Relaxed structures from a DFT study of As on Ga's site at the As core of the 30° Shockley partial in GaAs (F-43m)

They can include metastable forms and reference structures, such as a clean host or a free molecule. Learned potentials proposed many of the starting structures, and made any amorphous part.

Carriers that the clean core traps (288 As and 288 Ga atoms, charge +2), relaxed in r2SCAN:
576
Lattice="21.4436 -19.6645 0.9696 20.3312 19.6645 -0.8532 0 0 16.0337" pbc="T T T"
As 12.492 9.407 -0.361
Ga 28.723 10.223 -0.288
As 17.193 6.134 -0.186
As 24.15 6.123 -0.154
Ga 19.512 6.941 -0.154
Ga 26.457 6.936 -0.206
As 19.486 9.396 -0.169
As 26.425 9.388 -0.213
Ga 14.826 10.213 -0.236
Ga 21.802 10.206 -0.164
As 14.854 12.676 -0.208
Ga 24.113 13.478 -0.157
As 21.913 2.852 -0.071
Ga 17.259 3.682 -0.118
Ga 24.219 3.669 -0.097
As 21.803 12.663 -0.13
Ga 17.183 13.486 -0.139
As 17.251 15.945 -0.05
As 24.137 15.933 -0.081
Ga 22.027 0.399 0.048
Ga 19.581 16.778 -0.028
As 12.967 -0.456 0.142
Ga 15.212 0.414 0.054
Ga 26.864 -2.86 0.24
Ga 12.987 -2.917 0.288
As 29.295 -6.937 0.403
As 31.642 -3.589 0.396
Ga 10.73 -6.305 0.469
Ga 31.623 -6.071 0.496
As 10.756 -3.895 0.475
As 8.391 -7.007 0.592
Ga 6.1 -2.899 0.714
Ga 33.996 -2.813 0.859
As 6.141 -0.425 0.855
Ga 3.904 0.446 0.964
As 41.225 -0.422 1.098
Ga 38.935 0.412 1.164
As 4.22 2.888 1.202
As 34.164 -0.371 1.288
Ga 6.582 3.691 1.264
As 6.637 6.147 1.369
Ga 34.49 3.746 1.506
As 34.529 6.188 1.541
Ga 8.982 6.931 1.557
Ga 11.327 10.253 1.617
As 11.426 2.81 1.683
As 32.192 2.99 1.679
As 13.687 6.132 1.72
Ga 29.91 6.995 1.674
As 29.892 9.434 1.693
As 9.581 -0.621 1.764
Ga 13.741 3.675 1.798
As 27.622 6.133 1.79
Ga 16.014 6.945 1.804
As 15.998 9.403 1.781
As 22.959 9.39 1.837
Ga 18.322 10.212 1.832
Ga 25.269 10.201 1.8
As 25.261 12.654 1.829
As 18.431 2.858 1.911
As 25.383 2.855 1.912
Ga 20.744 3.671 1.921
Ga 27.682 3.677 1.852
As 20.677 6.125 1.859
Ga 22.99 6.936 1.85
As 18.338 12.671 1.868
Ga 20.657 13.487 1.884
As 30.044 -0.413 1.956
Ga 25.522 0.401 2.012
As 20.709 15.945 1.971
Ga 23.025 16.776 1.95
As 16.276 -0.415 2.115
As 23.22 -0.419 2.05
Ga 11.764 0.398 2.076
Ga 18.574 0.408 2.071
As 18.73 -16.788 2.21
Ga 21.041 -15.955 2.173
As 21.045 -3.684 2.192
Ga 16.409 -2.868 2.218
Ga 23.359 -2.872 2.195
As 21.109 -13.5 2.254
Ga 16.5 -12.669 2.315
Ga 23.429 -12.682 2.262
As 16.505 -10.219 2.339
As 23.452 -10.225 2.292
Ga 18.814 -9.405 2.294
Ga 25.778 -9.413 2.335
As 18.792 -6.951 2.277
As 25.769 -6.956 2.309
Ga 21.105 -6.138 2.26
As 14.116 -3.704 2.307
As 28.053 -3.681 2.287
Ga 30.374 -2.825 2.323
Ga 14.157 -6.158 2.353
Ga 28.095 -6.137 2.38
Ga 9.556 -3.01 2.406
Ga 32.169 0.65 2.386
As 30.449 -10.258 2.485
Ga 11.877 -9.442 2.468
As 11.862 -6.999 2.495
As 32.792 -6.935 2.535
Ga 7.233 -6.201 2.611
As 7.249 -3.756 2.665
Ga 7.494 0.417 2.744
Ga 35.132 -6.153 2.754
As 35.19 -3.693 2.843
Ga 37.543 -2.892 2.93
As 2.833 -0.423 2.972
Ga 0.55 0.423 3.035
As 37.79 -0.437 3.149
Ga 35.505 0.365 3.256
As 7.795 2.83 3.257
As 35.618 2.854 3.465
Ga 10.169 3.589 3.609
As 10.162 6.073 3.594
Ga 33.381 6.988 3.564
As 12.492 9.406 3.648
Ga 31.087 3.845 3.692
As 31.052 6.259 3.682
Ga 12.491 6.931 3.699
Ga 28.736 10.223 3.717
As 14.925 2.855 3.846
As 28.843 2.858 3.845
As 17.187 6.127 3.824
Ga 26.464 6.947 3.799
As 19.487 9.395 3.839
As 26.431 9.399 3.794
Ga 14.823 10.218 3.773
Ga 21.804 10.209 3.844
As 14.844 12.683 3.803
As 21.917 2.854 3.935
Ga 17.251 3.671 3.895
Ga 24.221 3.67 3.91
As 24.158 6.125 3.852
Ga 19.508 6.938 3.855
As 21.815 12.669 3.877
Ga 17.175 13.487 3.874
Ga 24.128 13.487 3.85
As 24.181 15.948 3.924
Ga 22.062 0.402 4.045
Ga 28.916 0.377 3.981
As 17.233 15.946 3.97
Ga 19.56 16.775 3.986
As 19.766 -0.416 4.065
As 26.629 -0.423 4.059
Ga 15.055 0.41 4.089
As 22.184 -16.78 4.173
Ga 17.577 -15.962 4.229
Ga 24.513 -15.949 4.181
As 17.578 -3.689 4.219
As 24.533 -3.69 4.222
Ga 19.881 -2.869 4.187
As 12.731 -0.435 4.198
As 17.642 -13.504 4.304
As 24.586 -13.495 4.27
Ga 19.952 -12.681 4.266
Ga 26.918 -12.682 4.333
As 19.968 -10.224 4.296
Ga 22.286 -9.409 4.292
As 15.329 -6.963 4.342
As 22.268 -6.954 4.274
Ga 17.633 -6.142 4.282
Ga 24.59 -6.145 4.298
Ga 12.94 -2.884 4.3
Ga 26.852 -2.869 4.256
As 13.051 -10.241 4.44
As 26.952 -10.221 4.353
Ga 15.351 -9.412 4.354
As 29.299 -6.934 4.41
As 31.66 -3.586 4.401
Ga 29.286 -9.407 4.462
Ga 10.671 -6.142 4.486
Ga 31.629 -6.069 4.502
As 10.636 -3.662 4.498
As 8.383 -6.993 4.601
Ga 6.17 -2.901 4.717
As 6.415 -0.437 4.815
Ga 34.038 -2.849 4.853
Ga 4.091 0.42 4.935
Ga 32.253 0.646 4.869
As 41.153 -0.423 5.127
Ga 38.864 0.416 5.206
As 4.248 2.876 5.2
As 34.379 -0.436 5.284
Ga 6.597 3.68 5.258
As 6.647 6.141 5.366
Ga 34.511 3.751 5.484
As 34.537 6.191 5.55
As 32.229 2.971 5.643
Ga 8.987 6.931 5.559
Ga 11.327 10.255 5.625
As 11.384 2.787 5.714
As 13.675 6.114 5.734
Ga 29.904 7.003 5.712
As 29.89 9.44 5.713
Ga 13.721 3.651 5.816
Ga 27.673 3.682 5.831
As 27.617 6.137 5.799
Ga 16.006 6.935 5.812
As 15.995 9.396 5.787
As 22.958 9.388 5.845
Ga 18.32 10.207 5.839
Ga 25.268 10.196 5.809
As 25.256 12.648 5.843
As 18.437 2.858 5.916
As 25.376 2.854 5.921
Ga 20.748 3.671 5.927
As 20.679 6.124 5.866
Ga 22.992 6.934 5.855
As 18.34 12.666 5.872
Ga 20.659 13.486 5.888
Ga 23.033 16.782 5.943
As 30.243 -0.356 5.952
Ga 18.593 0.408 6.043
Ga 25.485 0.4 6.05
As 20.717 15.945 5.968
As 16.301 -0.42 6.061
As 23.193 -0.422 6.077
As 18.716 -16.786 6.223
Ga 21.031 -15.952 6.184
As 21.041 -3.685 6.207
Ga 16.411 -2.873 6.211
Ga 23.354 -2.874 6.207
As 21.104 -13.498 6.264
Ga 16.506 -12.666 6.321
Ga 23.424 -12.674 6.272
As 23.453 -10.218 6.3
Ga 18.815 -9.404 6.305
Ga 25.78 -9.406 6.345
As 18.79 -6.951 6.291
As 25.778 -6.946 6.317
Ga 14.162 -6.162 6.347
Ga 21.103 -6.139 6.272
As 14.119 -3.709 6.285
As 28.077 -3.661 6.291
Ga 30.403 -2.789 6.322
Ga 11.625 0.386 6.272
As 16.506 -10.216 6.352
Ga 11.877 -9.445 6.443
As 11.865 -7.003 6.436
Ga 28.107 -6.123 6.387
As 30.451 -10.258 6.491
As 32.789 -6.934 6.546
Ga 7.227 -6.213 6.63
Ga 9.523 -3.007 6.623
As 7.224 -3.773 6.711
Ga 35.127 -6.151 6.774
As 35.174 -3.69 6.879
As 2.872 -0.415 6.911
Ga 7.351 0.438 6.944
Ga 37.522 -2.88 6.951
Ga 0.582 0.424 6.991
As 37.706 -0.419 7.205
As 9.516 -0.614 7.253
Ga 35.408 0.44 7.344
As 7.757 2.856 7.286
As 35.6 2.899 7.485
Ga 10.148 3.606 7.631
As 10.153 6.084 7.606
Ga 33.373 6.993 7.571
Ga 31.089 3.726 7.679
As 31.071 6.178 7.681
Ga 12.487 6.934 7.708
As 12.492 9.407 7.656
Ga 28.723 10.223 7.729
As 28.816 2.882 7.843
As 17.193 6.134 7.831
Ga 26.457 6.936 7.811
As 19.486 9.396 7.848
As 26.425 9.388 7.804
Ga 14.826 10.213 7.781
As 14.854 12.676 7.808
Ga 29.002 0.437 7.916
As 14.946 2.853 7.852
As 21.913 2.852 7.946
Ga 17.259 3.682 7.899
Ga 24.219 3.669 7.92
As 24.15 6.122 7.863
Ga 19.513 6.941 7.863
Ga 21.802 10.206 7.853
As 21.803 12.663 7.887
Ga 17.183 13.486 7.877
Ga 24.113 13.477 7.859
As 24.137 15.933 7.935
As 26.701 -0.411 8.036
As 17.251 15.945 7.967
Ga 19.581 16.778 7.989
As 19.724 -0.415 8.084
Ga 15.213 0.414 8.071
Ga 22.027 0.399 8.064
As 22.192 -16.781 8.171
Ga 17.577 -15.958 8.245
Ga 24.522 -15.952 8.179
As 17.561 -3.684 8.23
As 24.543 -3.683 8.228
Ga 19.867 -2.867 8.197
As 12.968 -0.456 8.159
As 17.641 -13.501 8.315
As 24.589 -13.497 8.27
Ga 19.952 -12.68 8.277
Ga 26.924 -12.692 8.334
As 19.972 -10.224 8.305
Ga 22.289 -9.407 8.302
As 22.275 -6.951 8.282
Ga 17.621 -6.139 8.293
Ga 24.596 -6.139 8.305
Ga 12.987 -2.917 8.305
Ga 26.864 -2.86 8.257
As 13.03 -10.222 8.449
As 26.953 -10.229 8.359
Ga 15.339 -9.412 8.363
As 15.314 -6.959 8.354
As 29.295 -6.937 8.42
As 31.642 -3.589 8.413
Ga 29.285 -9.411 8.468
Ga 10.73 -6.306 8.486
Ga 31.623 -6.071 8.513
As 10.757 -3.896 8.491
As 8.391 -7.008 8.609
Ga 6.1 -2.899 8.732
Ga 33.996 -2.813 8.875
As 6.14 -0.425 8.873
Ga 3.903 0.446 8.981
As 41.225 -0.422 9.115
Ga 38.935 0.412 9.181
As 4.219 2.888 9.219
As 34.164 -0.371 9.305
Ga 6.582 3.691 9.281
As 6.637 6.147 9.386
Ga 34.49 3.746 9.523
As 34.529 6.188 9.558
Ga 8.982 6.931 9.574
Ga 11.327 10.253 9.634
As 11.426 2.81 9.699
As 32.192 2.989 9.696
As 13.687 6.131 9.737
Ga 29.91 6.995 9.69
As 29.891 9.434 9.71
As 9.581 -0.621 9.78
Ga 13.741 3.675 9.815
As 27.622 6.133 9.807
Ga 16.014 6.945 9.821
As 15.998 9.403 9.798
Ga 18.322 10.212 9.849
Ga 25.269 10.201 9.817
As 25.261 12.654 9.846
As 18.431 2.858 9.928
As 25.383 2.855 9.929
Ga 20.744 3.671 9.938
Ga 27.682 3.677 9.869
As 20.677 6.125 9.876
Ga 22.99 6.936 9.867
As 22.959 9.39 9.854
As 18.338 12.671 9.885
Ga 20.657 13.487 9.901
As 30.044 -0.413 9.973
Ga 25.522 0.401 10.028
As 20.709 15.945 9.988
Ga 23.025 16.776 9.967
As 16.276 -0.415 10.131
As 23.22 -0.419 10.067
Ga 11.764 0.397 10.092
Ga 18.575 0.408 10.088
As 18.73 -16.788 10.227
Ga 21.041 -15.955 10.189
As 21.045 -3.684 10.209
Ga 16.409 -2.868 10.235
Ga 23.359 -2.872 10.211
As 21.109 -13.5 10.271
Ga 16.5 -12.669 10.331
Ga 23.429 -12.681 10.279
As 23.452 -10.225 10.309
Ga 18.814 -9.405 10.31
As 18.792 -6.951 10.293
As 25.769 -6.956 10.325
Ga 21.105 -6.138 10.277
As 14.116 -3.704 10.324
As 28.053 -3.681 10.304
Ga 30.374 -2.825 10.34
As 16.505 -10.219 10.356
Ga 25.778 -9.413 10.351
Ga 14.157 -6.159 10.37
Ga 28.095 -6.137 10.397
Ga 9.556 -3.009 10.422
Ga 32.169 0.65 10.402
As 30.449 -10.258 10.501
Ga 11.877 -9.442 10.485
As 11.862 -6.999 10.512
As 32.792 -6.935 10.552
Ga 7.233 -6.201 10.628
As 7.25 -3.756 10.682
Ga 35.132 -6.153 10.77
Ga 7.494 0.418 10.761
As 35.19 -3.693 10.86
Ga 37.543 -2.892 10.947
As 2.833 -0.423 10.989
Ga 0.55 0.423 11.052
As 37.79 -0.437 11.166
Ga 35.504 0.365 11.272
As 7.795 2.83 11.274
As 35.618 2.854 11.481
Ga 10.17 3.588 11.626
As 10.162 6.073 11.611
Ga 33.381 6.988 11.581
Ga 31.087 3.845 11.709
As 31.052 6.259 11.699
Ga 12.49 6.931 11.716
As 12.493 9.406 11.665
Ga 28.736 10.223 11.734
As 17.187 6.127 11.841
Ga 26.464 6.947 11.816
As 26.431 9.399 11.811
Ga 14.823 10.218 11.79
As 14.844 12.683 11.82
As 14.925 2.855 11.862
As 28.843 2.858 11.862
Ga 17.251 3.671 11.912
Ga 24.221 3.67 11.927
As 24.158 6.125 11.869
Ga 19.508 6.938 11.872
As 19.487 9.395 11.856
Ga 21.804 10.209 11.861
As 21.815 12.669 11.894
Ga 17.175 13.487 11.891
Ga 24.129 13.487 11.867
As 24.181 15.948 11.941
Ga 28.916 0.377 11.998
As 21.917 2.854 11.951
As 17.233 15.946 11.987
Ga 19.56 16.775 12.003
As 19.766 -0.416 12.082
As 26.629 -0.423 12.076
Ga 15.055 0.41 12.105
Ga 22.062 0.402 12.061
As 22.184 -16.78 12.19
Ga 17.577 -15.962 12.246
Ga 24.513 -15.949 12.198
As 17.578 -3.689 12.236
As 24.533 -3.69 12.239
Ga 19.881 -2.869 12.204
As 12.731 -0.435 12.214
As 17.642 -13.504 12.321
As 24.586 -13.495 12.287
Ga 19.952 -12.681 12.283
Ga 26.918 -12.682 12.35
As 19.968 -10.224 12.313
Ga 22.286 -9.409 12.309
As 22.268 -6.954 12.291
Ga 17.633 -6.142 12.299
Ga 24.59 -6.145 12.315
Ga 12.94 -2.884 12.317
Ga 26.852 -2.869 12.273
As 26.952 -10.221 12.37
Ga 15.351 -9.412 12.371
As 15.329 -6.963 12.359
As 29.299 -6.934 12.427
As 31.66 -3.586 12.417
As 13.051 -10.241 12.457
Ga 29.286 -9.407 12.478
Ga 10.671 -6.142 12.503
Ga 31.629 -6.069 12.518
As 10.636 -3.662 12.515
As 8.383 -6.993 12.617
Ga 6.17 -2.901 12.733
As 6.416 -0.437 12.831
Ga 34.038 -2.849 12.87
Ga 32.253 0.646 12.886
Ga 4.092 0.42 12.952
As 41.153 -0.423 13.145
Ga 38.864 0.416 13.223
As 4.248 2.876 13.217
As 34.379 -0.436 13.301
Ga 6.597 3.68 13.275
As 6.647 6.141 13.383
Ga 34.511 3.751 13.501
As 34.537 6.191 13.567
Ga 8.987 6.931 13.576
Ga 11.327 10.255 13.642
As 11.384 2.787 13.731
As 32.229 2.971 13.66
Ga 29.904 7.004 13.729
As 29.89 9.44 13.73
Ga 13.721 3.651 13.832
Ga 27.673 3.682 13.848
As 13.675 6.114 13.75
As 27.617 6.137 13.815
Ga 16.006 6.935 13.829
As 15.995 9.396 13.804
Ga 25.268 10.196 13.826
As 18.437 2.858 13.933
As 25.376 2.854 13.938
Ga 20.748 3.671 13.944
As 20.679 6.124 13.882
Ga 22.992 6.934 13.872
As 22.958 9.388 13.862
Ga 18.32 10.207 13.856
As 25.256 12.648 13.86
As 18.34 12.666 13.889
Ga 20.659 13.486 13.905
As 30.243 -0.356 13.969
As 20.717 15.945 13.985
Ga 23.033 16.782 13.96
As 16.301 -0.42 14.079
As 23.193 -0.422 14.094
Ga 18.593 0.408 14.06
Ga 25.485 0.4 14.067
As 18.716 -16.786 14.24
Ga 21.031 -15.952 14.201
As 21.041 -3.685 14.224
Ga 16.411 -2.873 14.228
Ga 23.354 -2.874 14.224
As 21.104 -13.498 14.281
Ga 16.506 -12.666 14.338
Ga 23.424 -12.674 14.289
As 23.453 -10.218 14.317
Ga 18.815 -9.404 14.322
As 18.79 -6.951 14.308
As 25.778 -6.946 14.334
Ga 21.103 -6.139 14.289
As 14.118 -3.709 14.302
As 28.077 -3.661 14.308
Ga 30.403 -2.789 14.339
Ga 11.625 0.385 14.288
As 16.506 -10.216 14.369
Ga 25.78 -9.406 14.362
Ga 14.162 -6.162 14.364
Ga 28.107 -6.123 14.404
As 30.451 -10.258 14.508
Ga 11.877 -9.445 14.46
As 11.865 -7.003 14.453
As 32.789 -6.934 14.563
Ga 7.227 -6.213 14.646
Ga 9.523 -3.008 14.639
As 7.224 -3.773 14.728
Ga 35.127 -6.151 14.791
As 35.174 -3.69 14.896
As 2.872 -0.415 14.928
Ga 37.522 -2.88 14.968
Ga 0.583 0.424 15.008
Ga 7.351 0.438 14.96
As 37.706 -0.419 15.222
As 9.515 -0.614 15.27
As 7.758 2.856 15.302
Ga 35.408 0.44 15.36
As 35.6 2.899 15.502
Ga 10.148 3.606 15.648
As 10.153 6.084 15.622
Ga 33.373 6.993 15.588
Ga 31.089 3.727 15.696
As 31.071 6.179 15.698
Ga 12.487 6.934 15.725
Ga 29.002 0.437 15.933
As 14.946 2.853 15.869
As 28.816 2.882 15.86
As 19.724 -0.415 16.1
As 26.701 -0.411 16.053
As 22.193 -16.781 16.188
Ga 24.522 -15.952 16.196
As 17.561 -3.684 16.247
As 24.543 -3.683 16.245
Ga 19.867 -2.867 16.214
Ga 17.577 -15.958 16.262
As 17.641 -13.501 16.332
As 24.589 -13.497 16.287
Ga 19.952 -12.68 16.294
As 19.972 -10.224 16.322
Ga 22.289 -9.407 16.319
As 22.275 -6.951 16.299
Ga 17.621 -6.139 16.309
Ga 24.596 -6.139 16.322
Ga 26.924 -12.692 16.351
As 26.953 -10.228 16.376
Ga 15.339 -9.412 16.38
As 15.314 -6.959 16.371
As 13.03 -10.222 16.466
Ga 29.285 -9.411 16.485
